Relaxed surfaces of CaPdSi3 (I4mm)

Miller indices refer to the conventional cell with roughly a = 4.2 Å, c = 9.9 Å. A slab's termination, or an adsorbate's site, needn't be the most stable one. Unless it was free, the lattice is the bulk crystal's, which may come from another functional.

A (100) slab (6 Ca, 6 Pd and 18 Si atoms), relaxed in PBEsol:
30
Lattice="4.1701 0 0 0 9.9529 0 0 0 25.4453" pbc="T T F"
Si 2.085 7.408 7.45
Si 0 6.063 7.539
Pd 0 3.651 7.629
Si 2.085 2.448 7.717
Ca 0 9.941 7.681
Si 2.085 0.995 9.643
Si 0 2.396 9.596
Ca 2.085 4.998 9.64
Si 0 7.38 9.634
Pd 2.085 8.57 9.619
Ca 0 0.004 11.684
Si 2.085 2.397 11.748
Pd 0 3.573 11.69
Si 0 5.945 11.678
Si 2.085 7.353 11.68
Si 0 7.374 13.697
Si 2.085 0.969 13.767
Si 0 2.377 13.766
Ca 2.085 4.981 13.761
Pd 2.085 8.55 13.755
Ca 0 0.021 15.805
Si 2.085 2.404 15.811
Pd 0 3.594 15.826
Si 0 5.971 15.802
Si 2.085 7.372 15.85
Si 0 7.425 17.728
Ca 2.085 4.964 17.764
Pd 2.085 8.627 17.817
Si 2.085 1.086 17.906
Si 0 2.431 17.996

A (110) slab (5 Ca, 5 Pd and 15 Si atoms), relaxed in PBEsol with the first 10 atoms held:
25
Lattice="5.7845 0 0 -2.7782 5.0736 0 0 0 28.2892" pbc="T T F"
Si 2.823 0.041 11.933
Si 4.326 2.578 11.933
Si 2.37 2.023 13.407
Pd 0.324 3.235 13.407
Ca -2.766 5.066 13.407
Si 2.823 0.041 14.882
Si 4.326 2.578 14.882
Pd 4.606 0.698 16.356
Ca 1.516 2.53 16.356
Si -1.911 4.56 16.356
Si 2.426 1.99 7.524
Ca 5.771 0.008 7.666
Pd 0.429 3.173 7.692
Si 2.826 0.084 8.917
Si 4.29 2.554 8.917
Si -1.901 4.554 10.447
Pd 4.594 0.705 10.456
Ca 1.501 2.538 10.5
Si 2.822 0.102 17.832
Si 4.272 2.55 17.832
Si 2.253 2.092 19.294
Pd 0.251 3.279 19.314
Ca -2.676 5.013 19.277
Si 3.074 0.243 20.534
Si 4.27 2.26 20.534

A (112) slab (6 Ca, 6 Pd and 18 Si atoms), relaxed in PBEsol with the first 10 atoms held:
30
Lattice="5.7845 0 0 0 5.8974 0 0 0 28.9162" pbc="T T F"
Pd 0.096 0 12.584
Si 4.098 1.474 13.241
Si 4.098 4.423 13.241
Ca 1.287 2.949 13.289
Si 2.142 0 13.796
Pd 4.378 2.949 15.12
Ca 5.569 0 15.826
Si 2.595 1.474 15.778
Si 2.595 4.423 15.778
Si 0.639 2.949 16.333
Pd 2.806 0 7.837
Si 1.081 1.565 8.199
Si 1.081 4.332 8.199
Ca 4.066 2.949 8.257
Si 5.014 0 8.538
Pd 1.56 2.949 10.173
Si 5.585 1.375 10.617
Si 5.585 4.523 10.617
Ca 2.765 0 10.789
Si 3.71 2.949 11.238
Pd 2.815 0 17.66
Ca 4.071 2.949 18.263
Si 1.073 1.5 18.366
Si 1.073 4.397 18.366
Si 4.883 0 18.829
Pd 1.459 2.949 20.292
Ca 2.576 0 20.812
Si 5.453 1.339 20.845
Si 5.453 4.558 20.845
Si 3.668 2.949 21.255

A (101) slab (8 Ca, 8 Pd and 24 Si atoms), relaxed in PBEsol with the first 18 atoms held:
40
Lattice="5.7845 0 0 -2.7782 7.7796 0 0 0 30.4047" pbc="T T F"
Si 1.32 1.725 12.281
Si 2.823 5.615 12.281
Pd 3.103 3.272 12.744
Pd -1.179 7.161 12.744
Si -0.636 2.481 13.663
Si 0.867 6.371 13.663
Si 5.601 0.071 14.204
Si 1.32 3.961 14.204
Ca 2.791 1.157 15.202
Ca -1.491 5.047 15.202
Si -0.183 2.306 16.127
Si 1.32 6.196 16.127
Pd 1.6 3.853 16.59
Pd -2.682 7.742 16.59
Si 3.645 3.062 17.509
Si -0.636 6.952 17.509
Si 4.098 0.652 18.05
Si -0.183 4.541 18.05
Ca 5.748 0.015 7.829
Si 2.794 1.174 8.541
Si -1.567 5.055 8.642
Pd 4.581 2.71 8.985
Pd 0.225 6.612 8.951
Si 0.895 1.968 9.771
Si 2.245 5.765 9.78
Si 2.805 3.437 10.338
Si -1.535 7.22 10.392
Ca 4.295 0.584 11.372
Ca 0.018 4.456 11.397
Ca 1.285 1.75 18.995
Ca 2.806 5.61 18.987
Si -0.156 6.761 19.921
Si 4.174 2.865 19.963
Pd 4.408 0.532 20.424
Pd 0.139 4.42 20.443
Si 2.23 3.581 21.307
Si -2.051 7.533 21.288
Si 2.587 1.216 21.886
Si -1.686 5.148 21.926
Ca 1.23 6.231 22.557
